Relaxed structures from a DFT study of Ru at the coincidence interface of Mo(110) with O-terminated α-quartz SiO2(0001)

They can include metastable forms and reference structures, such as a clean host or a free molecule. Learned potentials proposed many of the starting structures, and made any amorphous part.

A periodic cell (Mo101O72RuSi30), relaxed in r2SCAN with the first 35 atoms held:
204
Lattice="-5.4572 7.7176 0 -11.8239 -5.1451 0 0.0711 -0.8247 23.7967" pbc="T T T"
Mo -11.497 -1.322 0.016
Mo -6.066 6.372 0.036
Mo -10.755 -3.882 0.142
Mo -14.227 -1.244 0.085
Mo -3.311 -1.147 0.101
Mo -9.755 1.146 0.109
Mo -10.728 4.047 0.104
Mo -8.928 -1.288 0.152
Mo -15.163 1.236 0.177
Mo -4.249 1.394 0.173
Mo -5.194 3.97 0.153
Si -12.531 -2.792 21.05
Si -7.523 -2.19 21.165
Si -2.848 -1.933 21.163
Si -14.877 1.474 21.179
Si -10.098 1.715 21.177
Si -5.642 1.717 21.191
O -11.284 -2.181 21.86
O -13.486 1.748 22.001
O -7.02 1.66 22.048
O -8.462 -3.113 22.134
O -4.182 -2.129 22.053
O -1.855 1.932 22.136
O -6.837 -1.115 22.19
O -10.925 0.724 22.181
O -9.459 2.805 22.216
O -1.784 -1.354 22.317
O -4.506 1.902 22.337
O -16.039 1.476 22.351
Mo -13.236 3.101 23.634
Mo -7.103 0.399 23.694
Mo -1.542 0.508 23.728
Mo -12.432 0.595 23.664
Mo -7.851 2.904 23.659
Mo -5.852 -2.061 23.792
Mo -11.586 2.619 2.144
Mo -11.58 -5.106 2.208
Mo -9.722 -2.566 2.226
Mo -13.322 0.016 2.229
Mo -10.665 0.046 2.242
Mo -7.89 -0.004 2.25
Mo -5.202 0.037 2.21
Mo -14.247 2.587 2.197
Mo -8.794 2.593 2.156
Mo -6.121 2.617 2.203
Mo -3.34 2.595 2.225
Mo -9.716 5.157 2.216
Mo -7.019 5.182 2.211
Mo -12.468 -2.542 2.252
Mo -7.017 -2.511 2.25
Mo -2.428 0.028 2.28
Mo -4.253 5.175 2.261
Mo -9.744 1.32 4.445
Mo -10.622 3.881 4.438
Mo -7.915 3.88 4.449
Mo -10.626 -3.839 4.469
Mo -14.271 -1.251 4.477
Mo -11.542 -1.274 4.473
Mo -6.081 -1.272 4.451
Mo -3.363 -1.254 4.468
Mo -8.826 -1.247 4.46
Mo -15.182 1.318 4.457
Mo -12.452 1.324 4.457
Mo -7.006 1.314 4.45
Mo -4.279 1.317 4.465
Mo -1.543 1.313 4.458
Mo -13.35 3.881 4.453
Mo -5.187 3.877 4.465
Mo -6.081 6.44 4.472
Mo -11.539 -5.105 6.681
Mo -9.723 -2.551 6.687
Mo -12.45 -2.542 6.675
Mo -6.997 -2.546 6.681
Mo -13.365 0.017 6.678
Mo -10.632 0.044 6.673
Mo -7.908 0.022 6.673
Mo -5.179 0.032 6.681
Mo -2.448 0.014 6.671
Mo -14.275 2.6 6.692
Mo -11.551 2.602 6.695
Mo -8.816 2.612 6.683
Mo -6.095 2.602 6.689
Mo -3.357 2.6 6.685
Mo -9.729 5.158 6.687
Mo -6.995 5.171 6.692
Mo -4.263 5.167 6.7
Mo -10.606 -3.813 8.93
Mo -14.298 -1.271 8.942
Mo -6.068 -1.277 8.909
Mo -3.365 -1.262 8.928
Mo -11.539 -1.228 8.934
Mo -8.867 -1.241 8.912
Mo -15.18 1.314 8.912
Mo -12.456 1.306 8.895
Mo -9.72 1.314 8.936
Mo -7.023 1.326 8.902
Mo -4.216 1.291 8.897
Mo -1.548 1.291 8.922
Mo -10.622 3.872 8.948
Mo -6.083 6.468 8.89
Mo -13.38 3.893 8.965
Mo -7.929 3.9 8.953
Mo -5.162 3.883 8.952
Ru -12.459 -2.546 10.832
Mo -11.536 2.476 10.944
Mo -7.005 5.312 10.94
Mo -11.439 -5.126 11.049
Mo -7.922 -0.028 10.966
Mo -5.167 0.063 10.95
Mo -7.091 -2.369 11.106
Mo -13.461 0.077 11.082
Mo -6 2.414 11.052
Mo -2.247 0.182 11.222
Mo -14.227 2.609 11.16
Mo -3.496 2.576 11.25
Mo -4.31 5.173 11.15
Mo -9.609 -2.513 11.268
Mo -10.84 -0.126 11.27
Mo -8.808 2.75 11.252
Mo -9.766 4.999 11.259
O -4.046 -0.815 12.482
O -9.01 0.801 12.549
O -10.149 -4.147 12.587
O -14.75 -0.916 12.581
O -12.689 2.762 12.695
O -7.22 2.833 12.725
O -5.84 5.061 12.688
O -5.856 -2.765 12.808
O -10.178 -1.394 12.942
O -12.469 0.081 12.914
O -0.616 0.075 12.867
O -2.969 1.405 12.898
Si -3.674 0.196 13.725
Si -11.914 3.743 13.73
Si -6.484 3.946 13.665
Si -11.156 -4.744 13.796
Si -13.583 -0.731 13.764
Si -9.316 -0.271 13.761
O -12.986 -2.127 14.267
O -15.756 1.73 14.342
O -7.999 -0.879 14.478
O -10.733 2.971 14.533
O -5.305 3.218 14.492
O -4.935 0.641 14.625
O -2.633 -0.546 14.697
O -7.521 4.593 14.71
O -7.528 -3.432 14.816
O -10.199 0.422 14.91
O -14.189 -0.094 15.113
O -11.508 -3.942 15.152
Si -5.405 1.938 15.467
Si -7.796 -2.045 15.594
Si -10.529 1.814 15.65
Si -8.068 5.825 15.58
Si -12.504 -2.771 15.662
Si -15.225 1.005 15.675
O -4.094 -2.298 16.042
O -6.91 1.71 15.977
O -4.669 5.502 16.436
O -9.124 -2.184 16.474
O -11.873 1.601 16.486
O -1.931 1.854 16.542
O -11.687 -1.76 16.622
O -6.57 -1.722 16.574
O -14.437 1.95 16.728
O -9.346 2.194 16.677
O -4.501 2.247 16.749
O -7.168 6.145 16.872
Si -5.128 -1.973 17.229
Si -7.872 1.909 17.255
Si -10.335 -1.911 17.494
Si -3.113 2.338 17.541
Si -5.708 6.062 17.541
Si -13.048 1.83 17.553
O -11.579 -5.367 18.046
O -4.698 -0.608 17.963
O -14.738 -1.303 18.082
O -7.787 0.565 18.157
O -7.438 3.17 18.165
O -10.557 4.516 18.278
O -10.103 -0.559 18.354
O -12.796 3.203 18.372
O -10.414 -3.127 18.533
O -13.072 0.605 18.601
O -3.224 1.378 18.828
O -5.794 5.106 18.826
Si -10.956 -4.462 19.22
Si -8.779 -0.168 19.207
Si -13.911 -0.592 19.278
Si -4.072 0.084 19.27
Si -11.526 3.674 19.262
Si -6.69 3.902 19.392
O -12.972 -1.699 19.949
O -8.194 -1.515 19.862
O -10.851 2.367 19.909
O -2.999 -0.871 19.982
O -15.194 2.563 20.031
O -5.658 2.942 20.155
O -12.135 -4.15 20.27
O -5.279 0.417 20.298
O -14.856 0.03 20.438
O -8.989 0.817 20.445
O -6.4 -3.134 20.529
O -7.765 4.426 20.48

A periodic cell (Mo100O72RuSi30), relaxed in r2SCAN with the first 35 atoms held:
203
Lattice="-5.4572 7.7176 0 -11.8239 -5.1451 0 0.0711 -0.8247 23.7967" pbc="T T T"
Mo -11.497 -1.322 0.016
Mo -6.066 6.372 0.036
Mo -10.755 -3.882 0.142
Mo -14.227 -1.244 0.085
Mo -3.311 -1.147 0.101
Mo -9.755 1.146 0.109
Mo -10.728 4.047 0.104
Mo -8.928 -1.288 0.152
Mo -15.163 1.236 0.177
Mo -4.249 1.394 0.173
Mo -5.194 3.97 0.153
Si -12.531 -2.792 21.05
Si -7.523 -2.19 21.165
Si -2.848 -1.933 21.163
Si -14.877 1.474 21.179
Si -10.098 1.715 21.177
Si -5.642 1.717 21.191
O -11.284 -2.181 21.86
O -13.486 1.748 22.001
O -7.02 1.66 22.048
O -8.462 -3.113 22.134
O -4.182 -2.129 22.053
O -1.855 1.932 22.136
O -6.837 -1.115 22.19
O -10.925 0.724 22.181
O -9.459 2.805 22.216
O -1.784 -1.354 22.317
O -4.506 1.902 22.337
O -16.039 1.476 22.351
Mo -13.236 3.101 23.634
Mo -7.103 0.399 23.694
Mo -1.542 0.508 23.728
Mo -12.432 0.595 23.664
Mo -7.851 2.904 23.659
Mo -5.852 -2.061 23.792
Mo -11.585 2.621 2.144
Mo -11.581 -5.103 2.209
Mo -9.723 -2.563 2.227
Mo -13.321 0.014 2.23
Mo -10.665 0.046 2.247
Mo -5.204 0.038 2.211
Mo -14.248 2.588 2.201
Mo -8.795 2.594 2.159
Mo -6.12 2.617 2.207
Mo -3.339 2.595 2.226
Mo -9.714 5.158 2.216
Mo -7.019 5.183 2.212
Mo -12.467 -2.541 2.257
Mo -7.019 -2.51 2.254
Mo -7.889 -0.003 2.251
Mo -2.427 0.029 2.285
Mo -4.253 5.176 2.265
Mo -9.741 1.323 4.442
Mo -10.623 3.881 4.441
Mo -7.914 3.883 4.45
Mo -10.631 -3.834 4.474
Mo -14.267 -1.252 4.481
Mo -11.541 -1.275 4.484
Mo -6.08 -1.268 4.455
Mo -3.367 -1.253 4.466
Mo -8.833 -1.241 4.469
Mo -15.182 1.319 4.458
Mo -12.447 1.32 4.464
Mo -7.006 1.314 4.455
Mo -4.272 1.313 4.476
Mo -1.544 1.318 4.466
Mo -13.355 3.888 4.452
Mo -5.184 3.875 4.466
Mo -6.084 6.447 4.478
Mo -11.545 -5.096 6.682
Mo -12.448 -2.537 6.703
Mo -9.722 -2.547 6.706
Mo -7.002 -2.545 6.677
Mo -13.364 0.012 6.676
Mo -10.639 0.033 6.704
Mo -7.916 0.028 6.685
Mo -5.181 0.034 6.685
Mo -2.435 0.03 6.699
Mo -14.282 2.606 6.683
Mo -11.555 2.602 6.688
Mo -8.827 2.607 6.689
Mo -6.092 2.607 6.689
Mo -3.355 2.599 6.697
Mo -9.723 5.17 6.684
Mo -6.997 5.175 6.687
Mo -4.262 5.17 6.694
Mo -10.618 -3.805 8.929
Mo -14.28 -1.267 8.945
Mo -6.083 -1.288 8.908
Mo -3.371 -1.257 8.924
Mo -8.858 -1.228 8.921
Mo -15.181 1.319 8.887
Mo -12.477 1.306 8.85
Mo -7.022 1.336 8.903
Mo -4.22 1.285 8.901
Mo -10.619 3.892 8.944
Mo -5.167 3.901 8.935
Mo -6.081 6.463 8.877
Mo -11.559 -1.242 9.04
Mo -9.751 1.334 8.961
Mo -1.519 1.334 9.003
Mo -13.373 3.874 8.96
Mo -7.932 3.896 8.96
Ru -11.524 2.47 10.862
Mo -6.992 5.325 10.935
Mo -11.484 -5.117 11.027
Mo -7.884 0.003 10.974
Mo -5.211 0.035 10.951
Mo -13.374 0.143 11.034
Mo -5.966 2.437 11.041
Mo -7.14 -2.404 11.116
Mo -4.277 5.207 11.124
Mo -9.61 -2.462 11.223
Mo -2.275 0.068 11.159
Mo -14.234 2.583 11.157
Mo -3.51 2.551 11.206
Mo -10.738 -0.024 11.253
Mo -8.796 2.781 11.31
Mo -9.825 4.911 11.279
O -10.199 -4.112 12.51
O -14.664 -0.945 12.481
O -4.1 -0.841 12.485
O -8.943 0.81 12.599
O -12.761 2.749 12.66
O -7.188 2.86 12.712
O -5.79 5.064 12.667
O -5.891 -2.802 12.808
O -0.631 0.108 12.838
O -2.956 1.373 12.825
O -10.178 -1.372 12.899
O -12.413 0.055 12.858
Si -13.547 -0.736 13.707
Si -3.678 0.196 13.687
Si -11.941 3.681 13.701
Si -6.452 3.972 13.657
Si -11.168 -4.709 13.76
Si -9.294 -0.296 13.762
O -12.991 -2.123 14.267
O -15.739 1.778 14.292
O -7.991 -0.946 14.463
O -10.751 2.897 14.481
O -5.285 3.239 14.492
O -4.928 0.667 14.589
O -2.639 -0.53 14.676
O -7.499 4.623 14.685
O -7.523 -3.494 14.826
O -10.177 0.371 14.927
O -14.183 -0.059 15.022
O -11.504 -3.928 15.131
Si -5.393 1.947 15.454
Si -7.786 -2.099 15.592
Si -15.209 1.032 15.617
Si -10.522 1.779 15.632
Si -8.057 5.845 15.563
Si -12.5 -2.763 15.657
O -4.072 -2.301 16.041
O -6.898 1.716 15.964
O -4.653 5.528 16.384
O -9.113 -2.215 16.478
O -11.856 1.572 16.485
O -1.917 1.853 16.546
O -11.675 -1.757 16.613
O -6.557 -1.757 16.563
O -9.337 2.195 16.644
O -14.416 1.951 16.688
O -4.489 2.241 16.738
O -7.147 6.168 16.848
Si -5.115 -1.988 17.224
Si -7.868 1.907 17.239
Si -10.326 -1.916 17.489
Si -13.04 1.824 17.535
Si -3.107 2.334 17.538
Si -5.686 6.062 17.511
O -11.555 -5.378 18.047
O -4.701 -0.618 17.962
O -14.738 -1.305 18.078
O -7.785 0.563 18.141
O -7.445 3.164 18.159
O -10.094 -0.56 18.342
O -10.541 4.503 18.277
O -12.786 3.2 18.351
O -10.419 -3.123 18.537
O -13.083 0.608 18.593
O -3.228 1.374 18.824
O -5.776 5.083 18.779
Si -10.953 -4.463 19.222
Si -8.775 -0.164 19.199
Si -13.915 -0.592 19.274
Si -4.077 0.081 19.267
Si -11.525 3.669 19.255
Si -6.683 3.901 19.376
O -8.196 -1.509 19.866
O -10.863 2.363 19.915
O -12.976 -1.696 19.952
O -3.004 -0.868 19.985
O -15.19 2.572 20.038
O -5.659 2.942 20.152
O -12.138 -4.15 20.266
O -5.283 0.417 20.294
O -14.861 0.033 20.433
O -8.988 0.828 20.433
O -6.405 -3.132 20.517
O -7.751 4.439 20.466

A periodic cell (Mo100O72RuSi30), relaxed in r2SCAN with the first 35 atoms held:
203
Lattice="-5.4572 7.7176 0 -11.8239 -5.1451 0 0.0711 -0.8247 23.7967" pbc="T T T"
Mo -11.497 -1.322 0.016
Mo -6.066 6.372 0.036
Mo -10.755 -3.882 0.142
Mo -14.227 -1.244 0.085
Mo -3.311 -1.147 0.101
Mo -9.755 1.146 0.109
Mo -10.728 4.047 0.104
Mo -8.928 -1.288 0.152
Mo -15.163 1.236 0.177
Mo -4.249 1.394 0.173
Mo -5.194 3.97 0.153
Si -12.531 -2.792 21.05
Si -7.523 -2.19 21.165
Si -2.848 -1.933 21.163
Si -14.877 1.474 21.179
Si -10.098 1.715 21.177
Si -5.642 1.717 21.191
O -11.284 -2.181 21.86
O -13.486 1.748 22.001
O -7.02 1.66 22.048
O -8.462 -3.113 22.134
O -4.182 -2.129 22.053
O -1.855 1.932 22.136
O -6.837 -1.115 22.19
O -10.925 0.724 22.181
O -9.459 2.805 22.216
O -1.784 -1.354 22.317
O -4.506 1.902 22.337
O -16.039 1.476 22.351
Mo -13.236 3.101 23.634
Mo -7.103 0.399 23.694
Mo -1.542 0.508 23.728
Mo -12.432 0.595 23.664
Mo -7.851 2.904 23.659
Mo -5.852 -2.061 23.792
Mo -11.584 2.621 2.146
Mo -11.58 -5.103 2.208
Mo -9.722 -2.565 2.227
Mo -13.32 0.015 2.231
Mo -10.664 0.046 2.245
Mo -5.201 0.037 2.21
Mo -14.246 2.586 2.201
Mo -8.793 2.592 2.157
Mo -6.118 2.618 2.206
Mo -3.337 2.594 2.225
Mo -9.713 5.158 2.217
Mo -7.018 5.183 2.209
Mo -12.468 -2.542 2.255
Mo -7.018 -2.51 2.253
Mo -7.888 -0.003 2.251
Mo -2.426 0.029 2.285
Mo -4.251 5.175 2.265
Mo -9.739 1.322 4.442
Mo -10.622 3.879 4.437
Mo -10.628 -3.835 4.472
Mo -14.264 -1.255 4.48
Mo -11.539 -1.278 4.481
Mo -6.079 -1.272 4.453
Mo -3.365 -1.255 4.463
Mo -8.833 -1.242 4.467
Mo -15.18 1.32 4.457
Mo -12.445 1.317 4.463
Mo -7.004 1.311 4.453
Mo -4.271 1.311 4.474
Mo -1.541 1.315 4.468
Mo -13.351 3.886 4.455
Mo -7.911 3.882 4.45
Mo -5.18 3.873 4.461
Mo -6.083 6.445 4.477
Mo -11.54 -5.097 6.676
Mo -12.45 -2.543 6.701
Mo -9.722 -2.549 6.7
Mo -6.997 -2.549 6.679
Mo -13.358 0.011 6.681
Mo -10.643 0.027 6.702
Mo -7.905 0.02 6.675
Mo -5.169 0.027 6.691
Mo -2.438 0.026 6.697
Mo -14.274 2.599 6.686
Mo -11.546 2.6 6.691
Mo -8.821 2.6 6.678
Mo -6.087 2.601 6.682
Mo -3.355 2.598 6.7
Mo -9.718 5.165 6.691
Mo -6.989 5.173 6.681
Mo -4.253 5.162 6.688
Mo -6.058 6.474 8.837
Mo -10.622 -3.815 8.932
Mo -14.282 -1.278 8.937
Mo -6.069 -1.285 8.907
Mo -3.332 -1.282 8.948
Mo -8.859 -1.235 8.915
Mo -15.177 1.315 8.885
Mo -12.456 1.313 8.884
Mo -9.711 1.307 8.932
Mo -7.006 1.339 8.9
Mo -4.222 1.277 8.901
Mo -7.928 3.875 8.938
Mo -5.166 3.907 8.937
Mo -11.566 -1.269 9.018
Mo -1.527 1.308 9.022
Mo -13.373 3.879 8.951
Mo -10.615 3.876 8.956
Ru -7.018 5.308 10.841
Mo -11.545 2.464 10.941
Mo -11.528 -5.185 11.006
Mo -7.878 -0.001 10.965
Mo -5.198 0.033 10.952
Mo -13.418 0.078 11.05
Mo -7.119 -2.39 11.091
Mo -5.947 2.449 11.058
Mo -14.253 2.587 11.14
Mo -4.29 5.208 11.13
Mo -9.592 -2.491 11.226
Mo -10.795 -0.006 11.198
Mo -2.333 0.077 11.202
Mo -3.489 2.526 11.195
Mo -8.736 2.843 11.267
Mo -9.76 4.978 11.308
O -10.243 -4.123 12.499
O -14.703 -0.96 12.494
O -4.1 -0.827 12.531
O -8.952 0.813 12.552
O -5.769 5.045 12.613
O -12.734 2.74 12.685
O -7.181 2.837 12.733
O -5.884 -2.805 12.787
O -0.661 0.044 12.828
O -2.948 1.384 12.839
O -10.179 -1.372 12.872
O -12.445 0.016 12.865
Si -6.472 4.007 13.624
Si -11.199 -4.733 13.743
Si -13.579 -0.755 13.723
Si -9.314 -0.278 13.727
Si -3.701 0.235 13.716
Si -11.946 3.712 13.72
O -13.038 -2.146 14.284
O -15.757 1.766 14.287
O -8.012 -0.907 14.457
O -10.76 2.944 14.517
O -5.327 3.314 14.53
O -4.975 0.733 14.561
O -7.542 4.706 14.597
O -2.681 -0.454 14.747
O -7.549 -3.453 14.81
O -10.204 0.403 14.881
O -14.197 -0.061 15.035
O -11.536 -3.949 15.115
Si -5.422 2 15.456
Si -7.802 -2.059 15.584
Si -15.223 1.036 15.619
Si -10.539 1.788 15.631
Si -8.077 5.873 15.556
Si -12.516 -2.782 15.663
O -4.082 -2.3 16.038
O -6.917 1.747 15.977
O -4.655 5.528 16.394
O -9.116 -2.188 16.483
O -6.561 -1.735 16.545
O -11.876 1.566 16.476
O -11.678 -1.767 16.6
O -1.915 1.84 16.579
O -14.429 1.963 16.683
O -9.36 2.18 16.659
O -4.491 2.249 16.73
O -7.152 6.142 16.841
Si -5.127 -1.982 17.218
Si -7.889 1.905 17.252
Si -10.338 -1.916 17.49
Si -13.054 1.824 17.531
Si -3.118 2.333 17.546
Si -5.696 6.055 17.514
O -4.709 -0.618 17.963
O -11.575 -5.383 18.052
O -14.749 -1.307 18.085
O -7.8 0.552 18.138
O -7.474 3.157 18.182
O -10.559 4.505 18.266
O -10.114 -0.566 18.356
O -12.794 3.195 18.353
O -10.423 -3.134 18.524
O -13.096 0.606 18.588
O -3.249 1.377 18.833
O -5.787 5.075 18.78
Si -10.959 -4.468 19.22
Si -8.787 -0.171 19.202
Si -13.92 -0.594 19.276
Si -4.087 0.076 19.27
Si -11.531 3.668 19.253
Si -6.692 3.895 19.383
O -8.203 -1.513 19.867
O -10.861 2.365 19.913
O -12.975 -1.697 19.95
O -3.007 -0.874 19.98
O -15.195 2.566 20.034
O -5.658 2.937 20.148
O -12.139 -4.15 20.267
O -5.29 0.41 20.302
O -14.861 0.03 20.439
O -8.99 0.825 20.434
O -6.406 -3.132 20.515
O -7.749 4.434 20.48

A periodic cell (Mo100O72RuSi30), relaxed in r2SCAN with the first 35 atoms held:
203
Lattice="-5.4572 7.7176 0 -11.8239 -5.1451 0 0.0711 -0.8247 23.7967" pbc="T T T"
Mo -11.497 -1.322 0.016
Mo -6.066 6.372 0.036
Mo -10.755 -3.882 0.142
Mo -14.227 -1.244 0.085
Mo -3.311 -1.147 0.101
Mo -9.755 1.146 0.109
Mo -10.728 4.047 0.104
Mo -8.928 -1.288 0.152
Mo -15.163 1.236 0.177
Mo -4.249 1.394 0.173
Mo -5.194 3.97 0.153
Si -12.531 -2.792 21.05
Si -7.523 -2.19 21.165
Si -2.848 -1.933 21.163
Si -14.877 1.474 21.179
Si -10.098 1.715 21.177
Si -5.642 1.717 21.191
O -11.284 -2.181 21.86
O -13.486 1.748 22.001
O -7.02 1.66 22.048
O -8.462 -3.113 22.134
O -4.182 -2.129 22.053
O -1.855 1.932 22.136
O -6.837 -1.115 22.19
O -10.925 0.724 22.181
O -9.459 2.805 22.216
O -1.784 -1.354 22.317
O -4.506 1.902 22.337
O -16.039 1.476 22.351
Mo -13.236 3.101 23.634
Mo -7.103 0.399 23.694
Mo -1.542 0.508 23.728
Mo -12.432 0.595 23.664
Mo -7.851 2.904 23.659
Mo -5.852 -2.061 23.792
Mo -11.584 2.62 2.144
Mo -11.581 -5.105 2.209
Mo -9.723 -2.565 2.227
Mo -13.321 0.015 2.231
Mo -10.665 0.045 2.245
Mo -5.204 0.038 2.208
Mo -14.248 2.586 2.202
Mo -8.794 2.593 2.157
Mo -6.12 2.616 2.206
Mo -3.338 2.595 2.225
Mo -9.714 5.158 2.216
Mo -7.018 5.182 2.211
Mo -12.467 -2.542 2.257
Mo -7.02 -2.512 2.251
Mo -7.89 -0.005 2.251
Mo -2.426 0.029 2.284
Mo -4.253 5.175 2.264
Mo -9.741 1.321 4.442
Mo -7.007 1.314 4.449
Mo -10.62 3.877 4.437
Mo -7.915 3.88 4.45
Mo -10.63 -3.839 4.476
Mo -14.267 -1.252 4.481
Mo -11.541 -1.277 4.481
Mo -6.078 -1.271 4.454
Mo -3.367 -1.254 4.463
Mo -8.834 -1.246 4.465
Mo -15.18 1.319 4.461
Mo -12.446 1.318 4.462
Mo -4.271 1.312 4.474
Mo -1.542 1.317 4.463
Mo -13.352 3.883 4.453
Mo -5.182 3.877 4.466
Mo -6.084 6.443 4.479
Mo -11.547 -5.099 6.685
Mo -9.723 -2.553 6.697
Mo -7.001 -2.553 6.667
Mo -12.448 -2.543 6.7
Mo -13.359 0.013 6.685
Mo -10.643 0.027 6.7
Mo -7.907 0.019 6.671
Mo -5.181 0.034 6.676
Mo -2.435 0.027 6.699
Mo -14.276 2.597 6.686
Mo -11.548 2.596 6.691
Mo -8.813 2.602 6.689
Mo -6.09 2.601 6.682
Mo -3.35 2.601 6.687
Mo -9.723 5.164 6.691
Mo -7 5.178 6.686
Mo -4.262 5.166 6.694
Mo -10.622 -3.812 8.93
Mo -14.283 -1.278 8.938
Mo -6.08 -1.302 8.889
Mo -3.384 -1.255 8.922
Mo -8.862 -1.237 8.905
Mo -15.181 1.319 8.901
Mo -12.451 1.31 8.883
Mo -9.709 1.305 8.936
Mo -6.996 1.325 8.909
Mo -4.209 1.296 8.884
Mo -10.622 3.876 8.939
Mo -5.173 3.905 8.93
Mo -6.086 6.459 8.875
Mo -11.57 -1.266 9.018
Mo -1.534 1.316 9.005
Mo -13.365 3.876 8.959
Mo -7.924 3.892 8.957
Ru -5.207 0.047 10.897
Mo -11.528 2.462 10.949
Mo -11.488 -5.119 11.031
Mo -7.904 -0.005 10.952
Mo -13.422 0.07 11.044
Mo -7.005 5.323 10.957
Mo -7.094 -2.372 11.076
Mo -5.963 2.428 11.061
Mo -14.23 2.591 11.136
Mo -4.287 5.199 11.117
Mo -9.566 -2.47 11.228
Mo -10.813 -0.024 11.215
Mo -2.261 0.015 11.186
Mo -3.562 2.501 11.194
Mo -8.79 2.796 11.263
Mo -9.747 4.994 11.284
O -10.193 -4.11 12.506
O -14.706 -0.971 12.484
O -4.111 -0.87 12.469
O -8.936 0.815 12.558
O -12.714 2.713 12.698
O -7.172 2.852 12.714
O -5.789 5.068 12.674
O -5.9 -2.795 12.78
O -0.631 0.129 12.845
O -2.99 1.347 12.804
O -10.162 -1.373 12.885
O -12.439 -0.023 12.856
Si -13.587 -0.777 13.714
Si -9.307 -0.269 13.736
Si -3.725 0.177 13.664
Si -11.95 3.72 13.717
Si -6.449 3.971 13.662
Si -11.159 -4.697 13.759
O -13.067 -2.17 14.296
O -15.747 1.777 14.292
O -8.009 -0.89 14.474
O -10.758 2.975 14.531
O -5.282 3.244 14.503
O -4.972 0.659 14.562
O -2.677 -0.529 14.663
O -7.503 4.626 14.679
O -7.569 -3.446 14.795
O -10.212 0.423 14.869
O -14.192 -0.06 15.021
O -11.479 -3.908 15.13
Si -5.39 1.941 15.448
Si -7.802 -2.057 15.585
Si -15.215 1.033 15.615
Si -10.531 1.806 15.63
Si -8.063 5.851 15.555
Si -12.5 -2.773 15.672
O -6.887 1.725 15.983
O -4.066 -2.307 16.051
O -4.652 5.524 16.385
O -9.111 -2.176 16.494
O -6.551 -1.752 16.539
O -11.859 1.581 16.49
O -11.675 -1.734 16.596
O -1.87 1.816 16.607
O -9.335 2.181 16.643
O -14.419 1.956 16.681
O -4.447 2.207 16.708
O -7.141 6.188 16.827
Si -5.12 -1.99 17.221
Si -7.871 1.898 17.246
Si -10.339 -1.901 17.492
Si -13.048 1.825 17.534
Si -3.092 2.315 17.548
Si -5.689 6.061 17.506
O -4.714 -0.623 17.967
O -11.549 -5.388 18.053
O -14.741 -1.318 18.078
O -7.793 0.547 18.137
O -7.464 3.151 18.178
O -10.557 4.496 18.268
O -10.115 -0.555 18.362
O -12.8 3.196 18.36
O -10.434 -3.123 18.522
O -13.093 0.602 18.584
O -3.246 1.373 18.842
O -5.792 5.075 18.766
Si -10.953 -4.462 19.221
Si -8.783 -0.167 19.204
Si -13.921 -0.596 19.272
Si -4.089 0.073 19.272
Si -11.533 3.666 19.256
Si -6.689 3.895 19.38
O -8.206 -1.512 19.87
O -10.867 2.362 19.916
O -12.978 -1.694 19.954
O -3.009 -0.877 19.979
O -15.19 2.579 20.043
O -5.656 2.94 20.149
O -12.14 -4.149 20.263
O -5.292 0.409 20.303
O -14.867 0.035 20.428
O -8.984 0.832 20.434
O -6.404 -3.128 20.515
O -7.747 4.435 20.477
